Relaxed structures from a DFT study of these cases:
- As in place of one Ti atom 1.0 Å below the Si-terminated C54-TiSi2(111) surface; axes a < b < c
- As in place of one Ti atom 1.8 Å below the Si-terminated C54-TiSi2(111) surface; axes a < b < c
- As in place of one Ti atom 4.7 Å below the Si-terminated C54-TiSi2(111) surface; axes a < b < c

They can include metastable forms, forms that only their symmetry keeps from distorting, and reference structures, such as a clean host or a free molecule. Many lattices were held, and may come from another functional. Learned potentials proposed many of the starting structures, and made any amorphous part.

A slab (1 As, 36 Si and 17 Ti atoms), relaxed in rev-vdW-DF2 with the first 15 atoms held:
54
Lattice="7.6399 0 0 -3.5942 8.9087 0 0 0 24.4" pbc="T T F"
Si 1.923 2.756 5.5
Si -1.822 5.725 5.5
Si 2.073 8.695 5.5
Si 4.988 2.775 6.434
Si 1.243 5.744 6.434
Si -2.502 8.714 6.434
Ti 3.425 0.784 6.756
Ti -0.319 3.754 6.756
Ti 3.576 6.724 6.756
Ti 6.49 0.804 7.689
Ti 2.746 3.773 7.689
Ti -0.999 6.743 7.689
Si 1.183 1.783 8.011
Si 5.079 4.752 8.011
Si 1.334 7.722 8.011
Si 4.264 1.828 8.926
Si 0.519 4.794 8.924
Si 4.406 7.783 8.928
Si -1.098 2.855 9.212
Si 2.791 5.835 9.206
Si -0.946 8.807 9.211
Si 1.947 2.839 10.136
Si -1.794 5.818 10.131
Si 2.1 8.801 10.146
Ti 0.395 0.862 10.541
Ti 4.278 3.843 10.485
Ti 0.534 6.803 10.499
Ti 3.435 0.9 11.436
Ti -0.306 3.866 11.416
Ti 3.586 6.862 11.417
Si 5.789 1.822 11.731
Si 2.033 4.816 11.688
Si -1.72 7.778 11.676
Si 1.254 1.944 12.734
Si 5.125 4.922 12.669
Si 1.408 7.867 12.689
Si 3.531 2.99 12.932
Si -0.226 5.914 12.987
Si 3.743 8.883 13.131
Si -1.132 3.057 13.703
Si 2.813 5.948 13.668
Si -0.909 8.784 13.729
Ti 4.94 0.989 14.304
Ti 1.258 4.008 14.324
Ti -2.477 6.841 14.368
Ti 4.424 3.958 15.126
Ti 0.647 6.981 15.128
Si 2.668 2.096 15.219
Si 3.045 8.232 15.414
Si -0.891 4.981 15.54
Si -0.695 2.542 15.92
Si 2.888 5.849 16.01
Si -0.96 8.764 16.126
As 0.36 0.51 16.99

A slab (1 As, 36 Si and 17 Ti atoms), relaxed in rev-vdW-DF2 with the first 15 atoms held:
54
Lattice="7.6399 0 0 -3.5942 8.9087 0 0 0 24.4" pbc="T T F"
Si 1.923 2.756 5.5
Si -1.822 5.725 5.5
Si 2.073 8.695 5.5
Si 4.988 2.775 6.434
Si 1.243 5.744 6.434
Si -2.502 8.714 6.434
Ti 3.425 0.784 6.756
Ti -0.319 3.754 6.756
Ti 3.576 6.724 6.756
Ti 6.49 0.804 7.689
Ti 2.746 3.773 7.689
Ti -0.999 6.743 7.689
Si 1.183 1.783 8.011
Si 5.079 4.752 8.011
Si 1.334 7.722 8.011
Si 4.264 1.834 8.922
Si 0.519 4.794 8.922
Si 4.407 7.778 8.926
Si -1.101 2.86 9.209
Si 2.792 5.834 9.208
Si -0.946 8.808 9.209
Si 1.947 2.841 10.14
Si -1.794 5.819 10.137
Si 2.101 8.795 10.148
Ti 0.393 0.858 10.527
Ti 4.279 3.847 10.491
Ti 0.536 6.803 10.493
Ti 3.441 0.903 11.435
Ti -0.311 3.869 11.419
Ti 3.585 6.862 11.428
Si 5.794 1.829 11.708
Si 2.033 4.815 11.686
Si -1.723 7.782 11.682
Si 1.254 1.937 12.71
Si 5.131 4.905 12.698
Si 1.398 7.852 12.69
Si 3.521 2.973 12.954
Si -0.231 5.916 12.975
Si 7.293 0.003 13.122
Si -1.155 3.045 13.707
Si 2.819 5.927 13.688
Si -0.924 8.824 13.717
Ti 4.945 0.979 14.288
Ti 1.246 3.983 14.296
Ti -2.478 6.891 14.362
Ti 4.411 3.906 15.149
Ti 0.663 6.963 15.115
Si 2.561 2.053 15.329
Si 3.15 8.244 15.448
Si -0.96 5.075 15.574
Si -0.329 2.797 15.933
Si 2.903 5.875 16.033
Si -0.937 8.748 16.068
As 5.962 1.124 16.866

A slab (1 As, 36 Si and 17 Ti atoms), relaxed in rev-vdW-DF2 with the first 15 atoms held:
54
Lattice="7.6399 0 0 -3.5942 8.9087 0 0 0 24.4" pbc="T T F"
Si 1.923 2.756 5.5
Si -1.822 5.725 5.5
Si 2.073 8.695 5.5
Si 4.988 2.775 6.434
Si 1.243 5.744 6.434
Si -2.502 8.714 6.434
Ti 3.425 0.784 6.756
Ti -0.319 3.754 6.756
Ti 3.576 6.724 6.756
Ti 6.49 0.804 7.689
Ti 2.746 3.773 7.689
Ti -0.999 6.743 7.689
Si 1.183 1.783 8.011
Si 5.079 4.752 8.011
Si 1.334 7.722 8.011
Si 4.26 1.832 8.929
Si 0.512 4.797 8.941
Si 4.413 7.768 8.927
Si -1.102 2.855 9.217
Si 2.795 5.832 9.214
Si -0.949 8.789 9.21
Si 1.952 2.854 10.127
Si -1.801 5.838 10.148
Si 2.103 8.795 10.137
Ti 0.404 0.865 10.515
Ti 4.29 3.838 10.524
Ti 0.545 6.811 10.526
Ti 3.442 0.896 11.395
Ti -0.315 3.866 11.423
Ti 3.573 6.861 11.43
Si 5.793 1.836 11.683
Si 2.04 4.79 11.711
Si -1.716 7.78 11.756
Si 1.288 1.939 12.705
Si 5.171 4.868 12.735
Si 1.384 7.963 12.798
Si 7.325 0.025 12.965
Si 3.544 2.955 12.981
Si -0.201 5.91 12.968
Si 2.845 5.868 13.7
Si -1.081 2.877 13.804
Si -0.767 8.874 13.76
Ti -2.506 6.948 14.318
Ti 1.275 3.928 14.37
Ti 0.638 6.952 15.128
Ti 0.486 1.051 15.158
Ti 4.499 3.836 15.205
Si 2.787 8.19 15.257
Si 2.857 1.971 15.356
Si -0.992 5.167 15.399
Si 2.887 5.771 16.026
Si -1.143 8.551 16.103
Si -0.538 3.121 16.349
As 5.516 1.358 16.573

A slab (1 As, 36 Si and 17 Ti atoms), relaxed in rev-vdW-DF2 with the first 15 atoms held:
54
Lattice="7.6399 0 0 -3.5942 8.9087 0 0 0 24.4" pbc="T T F"
Si 1.923 2.756 5.5
Si -1.822 5.725 5.5
Si 2.073 8.695 5.5
Si 4.988 2.775 6.434
Si 1.243 5.744 6.434
Si -2.502 8.714 6.434
Ti 3.425 0.784 6.756
Ti -0.319 3.754 6.756
Ti 3.576 6.724 6.756
Ti 6.49 0.804 7.689
Ti 2.746 3.773 7.689
Ti -0.999 6.743 7.689
Si 1.183 1.783 8.011
Si 5.079 4.752 8.011
Si 1.334 7.722 8.011
Si 4.255 1.826 8.927
Si 0.506 4.79 8.938
Si 4.409 7.761 8.934
Si -1.105 2.852 9.223
Si 2.785 5.831 9.215
Si -0.95 8.791 9.204
Si 1.939 2.861 10.139
Si -1.795 5.83 10.146
Si 2.095 8.8 10.153
Ti 0.398 0.856 10.525
Ti 4.278 3.844 10.492
Ti 0.545 6.803 10.517
Ti 3.435 0.901 11.381
Ti -0.318 3.836 11.436
Ti 3.573 6.865 11.418
Si 5.77 1.85 11.723
Si 2.051 4.809 11.751
Si -1.708 7.785 11.758
Si 1.257 1.865 12.722
Si 5.121 4.875 12.691
Si 1.371 7.906 12.758
Si 3.505 2.966 12.939
Si -0.201 5.898 12.948
Si 3.693 8.88 13.012
Si 2.802 5.975 13.823
Si -0.706 8.88 13.753
Si -1.085 2.802 13.9
Ti 1.262 3.911 14.24
Ti -2.403 6.915 14.245
Ti 4.294 4.016 15.163
Ti 0.643 6.916 15.182
Ti 0.324 0.919 15.253
Si -0.96 4.901 15.269
Si 2.741 1.989 15.36
Si 3.25 7.45 15.73
Si 5.903 2.307 16.133
Si -1.145 8.538 16.062
Si 2.353 5.265 16.205
As 5.459 0.029 16.858

A slab (1 As, 36 Si and 17 Ti atoms), relaxed in rev-vdW-DF2 with the first 15 atoms held:
54
Lattice="7.6399 0 0 -3.5942 8.9087 0 0 0 24.4" pbc="T T F"
Si 1.923 2.756 5.5
Si -1.822 5.725 5.5
Si 2.073 8.695 5.5
Si 4.988 2.775 6.434
Si 1.243 5.744 6.434
Si -2.502 8.714 6.434
Ti 3.425 0.784 6.756
Ti -0.319 3.754 6.756
Ti 3.576 6.724 6.756
Ti 6.49 0.804 7.689
Ti 2.746 3.773 7.689
Ti -0.999 6.743 7.689
Si 1.183 1.783 8.011
Si 5.079 4.752 8.011
Si 1.334 7.722 8.011
Si 4.254 1.833 8.928
Si 0.51 4.794 8.931
Si 4.414 7.763 8.929
Si -1.103 2.855 9.227
Si 2.788 5.829 9.203
Si -0.948 8.791 9.215
Si 1.95 2.856 10.137
Si -1.798 5.832 10.147
Si 2.095 8.8 10.136
Ti 0.398 0.861 10.515
Ti 4.286 3.841 10.507
Ti 0.548 6.805 10.514
Ti 3.44 0.899 11.412
Ti -0.317 3.861 11.436
Ti 3.562 6.863 11.4
Si 5.789 1.842 11.725
Si 2.038 4.802 11.716
Si -1.717 7.775 11.758
Si 1.272 1.922 12.716
Si 5.159 4.862 12.711
Si 1.363 7.966 12.78
Si 3.545 2.933 13.007
Si -0.227 5.923 12.952
Si 3.725 8.882 12.966
Si 2.834 5.931 13.7
Si -0.803 8.881 13.764
Si -1.085 2.878 13.879
Ti 1.307 3.968 14.292
Ti -2.484 6.88 14.359
Ti 0.498 1.024 15.135
Ti 0.598 6.91 15.132
Ti 4.376 4.018 15.202
Si 2.765 8.2 15.315
Si -0.917 4.926 15.437
Si 2.71 2.104 15.556
Si 2.834 5.847 16.046
Si -1.086 8.599 16.097
Si 6.411 2.572 16.264
As 4.253 2.501 17.319

A slab (1 As, 36 Si and 17 Ti atoms), relaxed in rev-vdW-DF2 with the first 15 atoms held:
54
Lattice="7.6399 0 0 -3.5942 8.9087 0 0 0 24.4" pbc="T T F"
Si 1.923 2.756 5.5
Si -1.822 5.725 5.5
Si 2.073 8.695 5.5
Si 4.988 2.775 6.434
Si 1.243 5.744 6.434
Si -2.502 8.714 6.434
Ti 3.425 0.784 6.756
Ti -0.319 3.754 6.756
Ti 3.576 6.724 6.756
Ti 6.49 0.804 7.689
Ti 2.746 3.773 7.689
Ti -0.999 6.743 7.689
Si 1.183 1.783 8.011
Si 5.079 4.752 8.011
Si 1.334 7.722 8.011
Si 4.344 1.925 8.822
Si 0.51 4.827 8.933
Si 4.403 7.73 8.963
Si -1.049 8.828 8.982
Si 2.802 5.814 9.238
Si -1.058 2.861 9.252
Si 1.87 3.023 10.1
Si -1.793 5.847 10.145
Si 2.229 8.75 10.118
Ti 0.428 0.893 10.533
Ti 4.319 3.844 10.539
Ti 0.568 6.829 10.56
As 3.195 0.608 11.16
Ti -0.274 3.914 11.446
Ti 3.611 6.829 11.448
Si 5.76 1.857 11.818
Si 2.095 4.788 11.806
Si -1.703 7.587 11.918
Si 1.193 2.002 12.767
Si 5.201 4.883 12.769
Si 1.533 7.787 12.84
Si 3.629 2.919 13.027
Si 3.723 8.894 12.999
Si -0.149 5.899 13.07
Si -0.971 3.002 13.786
Si 2.941 5.914 13.817
Si 2.818 0.012 13.946
Ti -2.366 6.924 14.41
Ti 5.155 0.993 14.471
Ti 1.375 3.944 14.458
Ti 0.577 1.009 15.153
Ti 4.466 4.005 15.2
Ti 0.714 6.978 15.225
Si 2.902 2.051 15.525
Si 3.054 8.015 15.538
Si -0.863 5.091 15.581
Si -0.997 2.749 16.134
Si 2.835 5.694 16.18
Si -0.94 8.635 16.308
